Relaxed surfaces of SiAgCuZnTe4 (I-4)

Miller indices refer to the conventional cell with roughly a = 6.2 Å, c = 11.9 Å. A slab's termination, or an adsorbate's site, needn't be the most stable one. Unless it was free, the lattice is the bulk crystal's, which may come from another functional.

A (101) slab (3 Ag, 3 Cu, 3 Si, 12 Te and 3 Zn atoms), relaxed in r2SCAN with the first 10 atoms held:
24
Lattice="6.189 0 0 -3.0945 6.6458 0 0 0 30.1088" pbc="T T F"
Ag 0 2.323 11.955
Te 4.507 0.229 12.677
Zn 3.094 4.925 13.324
Te 1.614 2.882 14.149
Si 3.094 0.882 14.693
Te -1.413 5.496 15.297
Cu 0 3.485 16.062
Te 4.574 1.567 16.65
Ag 3.094 6.087 17.432
Te 1.413 3.993 18.154
Te 4.541 3.199 7.291
Zn -0.408 1.336 8.546
Te 1.528 5.654 8.52
Si 3.105 3.794 9.207
Te 1.761 1.709 9.913
Cu 0.072 6.276 10.523
Te -1.631 4.458 11.214
Zn 3.12 2.073 18.783
Te -1.463 6.624 19.592
Si 0.032 4.639 20.185
Te 4.885 2.53 20.779
Cu 5.863 0.119 21.13
Ag 3.096 4.01 21.978
Te 0.997 5.494 22.388

A (110) slab (6 Ag, 6 Cu, 6 Si, 24 Te and 6 Zn atoms), relaxed in r2SCAN:
48
Lattice="8.7525 0 0 0 11.7627 0 0 0 27.5288" pbc="T T F"
Te 4.306 4.69 7.142
Te 8.659 10.538 7.085
Cu 1.443 8.92 8.004
Zn 2.862 3.014 8.195
Te 6.163 7.686 9.027
Te 6.861 1.687 9.166
Si 4.382 5.949 9.328
Si 8.666 11.666 9.26
Te 2.105 7.137 9.505
Te 2.149 1.174 9.678
Ag 4.768 0.172 9.88
Ag 8.168 6.298 10.102
Te 4.384 4.386 11.378
Cu 6.675 8.539 11.395
Te 8.639 10.233 11.394
Zn 6.54 2.803 11.547
Cu 2.275 2.924 11.568
Zn 2.096 8.778 11.558
Te 0.046 4.245 11.751
Te 4.46 10.017 11.769
Te 2.344 1.47 13.713
Te 6.77 7.311 13.692
Si 4.341 11.638 13.733
Te 6.359 1.429 13.837
Si 0.035 5.756 13.796
Ag 4.381 5.852 13.775
Te 2.032 7.351 13.816
Ag 8.748 11.733 13.753
Te 8.669 4.135 15.76
Te 4.33 10.126 15.777
Zn 2.28 2.897 15.971
Zn 6.589 8.685 15.981
Cu 2.101 8.806 15.961
Cu 6.454 2.657 16.133
Te 4.49 4.351 16.135
Te 8.745 10.267 16.15
Ag 4.961 0.417 17.427
Ag 8.361 6.053 17.649
Te 2.227 7.055 17.851
Te 2.271 1.255 18.024
Si 8.747 0.068 18.2
Si 4.463 5.785 18.269
Te 6.268 7.569 18.363
Te 6.966 1.804 18.502
Zn 1.515 8.895 19.334
Cu 2.934 3.038 19.525
Te 4.47 4.657 20.444
Te 0.07 10.571 20.387

A (101) slab (6 Ag, 6 Cu, 6 Si, 24 Te and 6 Zn atoms), relaxed in r2SCAN with the first 22 atoms held:
48
Lattice="7.3309 0 0 -2.106 11.2211 0 0 0 30.8313" pbc="T T F"
Te -0.004 5.196 11.895
Te 2.608 10.807 11.895
Ag 4.718 4.63 12.677
Ag 0 10.241 12.677
Te 0.917 1.428 13.4
Te 3.53 7.038 13.4
Zn 5.771 0.726 14.046
Zn 1.053 6.337 14.046
Te 4.544 2.93 14.872
Te -0.174 8.541 14.872
Si 2.106 2.433 15.416
Si 4.718 8.043 15.416
Te 0.861 4.571 16.019
Te 3.473 10.182 16.019
Cu 5.771 4.14 16.785
Cu 1.053 9.75 16.785
Te 2.102 0.802 17.372
Te 4.714 6.413 17.372
Ag 6.824 0.236 18.154
Ag 2.106 5.846 18.154
Te 5.636 2.644 18.877
Te 0.917 8.255 18.877
Te 3.439 0.566 7.863
Te -1.021 5.784 7.853
Ag 2.245 9.362 8.075
Zn 4.223 5.138 9.128
Te -0.263 1.873 9.185
Zn -0.8 11.036 9.207
Te 2.494 7.146 9.404
Si 0.009 6.75 9.904
Si 4.754 1.232 9.97
Te 3.398 3.281 10.648
Te -1.253 8.908 10.561
Cu 0.889 2.871 11.263
Cu 3.61 8.528 11.299
Zn 3.215 1.9 19.622
Zn 5.803 7.501 19.594
Te 1.862 4.105 20.29
Te 4.59 9.733 20.279
Si 2.133 9.337 20.892
Si -0.55 3.509 20.977
Te 5.448 5.658 21.488
Cu 0.601 0.234 21.639
Te 3.113 0.255 21.644
Cu 2.844 5.851 21.778
Ag 0.223 6.726 22.619
Te 6.758 2.057 22.912
Te 2.461 7.997 23.026

A (102) slab (5 Ag, 5 Cu, 5 Si, 20 Te and 5 Zn atoms), relaxed in r2SCAN with the first 8 atoms held:
40
Lattice="6.189 0 0 0 17.0756 0 0 0 23.133" pbc="T T F"
Te 4.574 1.829 11.484
Cu 0 3.834 11.543
Te 4.776 5.985 11.463
Si 0 8.103 11.543
Zn 0 12.372 11.543
Ag 0 16.641 11.543
Te 4.507 14.425 11.556
Te 4.709 10.172 11.67
Te 4.266 6.395 6.937
Te 4.767 10.536 6.863
Te 4.603 14.609 7.224
Te 4.4 1.779 7.296
Ag 5.673 4.257 7.788
Si 5.772 12.512 7.829
Cu 5.523 8.347 7.875
Zn 5.777 16.807 8.04
Zn 3.228 6.086 9.236
Ag 3.324 10.105 9.257
Si 3.057 1.838 9.414
Te 1.367 8.093 9.406
Te 1.528 12.498 9.351
Cu 3.143 14.53 9.382
Te 1.749 16.703 9.403
Te 1.607 3.902 9.514
Zn 3.076 1.519 13.626
Te 1.523 3.726 13.619
Te 1.506 8.242 13.603
Te 1.657 12.275 13.639
Si 3.081 14.377 13.719
Ag 3.211 6.04 13.766
Te 1.602 16.472 13.78
Cu 3.344 10.289 13.866
Cu 5.681 16.483 15.115
Si 5.819 3.672 15.174
Zn 5.673 8.075 15.209
Ag 5.52 11.958 15.194
Te 4.641 1.599 15.803
Te 4.391 14.443 15.811
Te 4.806 5.678 16.102
Te 4.188 9.809 16.213

A (103) slab (4 Ag, 4 Cu, 4 Si, 16 Te and 4 Zn atoms), relaxed in r2SCAN with the first 12 atoms held:
32
Lattice="6.189 0 0 -3.0945 10.9897 0 0 0 27.3098" pbc="T T F"
Te -1.48 8.3 11.527
Zn 0 10.483 11.829
Te 1.413 1.505 12.24
Ag 3.094 3.681 12.657
Te 1.48 5.913 13.039
Cu 3.094 7.869 13.486
Te 1.682 9.995 13.824
Si 0 1.067 14.314
Te 4.709 3.072 14.839
Zn 0 5.255 15.142
Te -1.682 7.267 15.552
Ag 0 9.443 15.97
Te -1.459 9.542 7.059
Te 1.533 2.572 8.007
Si 2.607 0.356 8.233
Te 1.338 6.682 8.835
Zn 2.74 4.546 9.222
Ag 3.131 8.786 9.266
Te 4.593 0.13 9.718
Cu 0.077 2.084 10.104
Te 4.879 4.203 10.578
Si 0.045 6.349 10.987
Te 1.517 0.771 16.326
Cu 3.314 2.733 17
Te 1.67 4.755 17.135
Si 3.081 6.848 17.706
Zn 5.621 0.391 17.854
Cu -0.654 7.823 17.983
Te 1.653 8.88 18.289
Ag -0.634 4.234 18.64
Te 4.222 1.929 19.22
Te -1.786 6.501 19.769
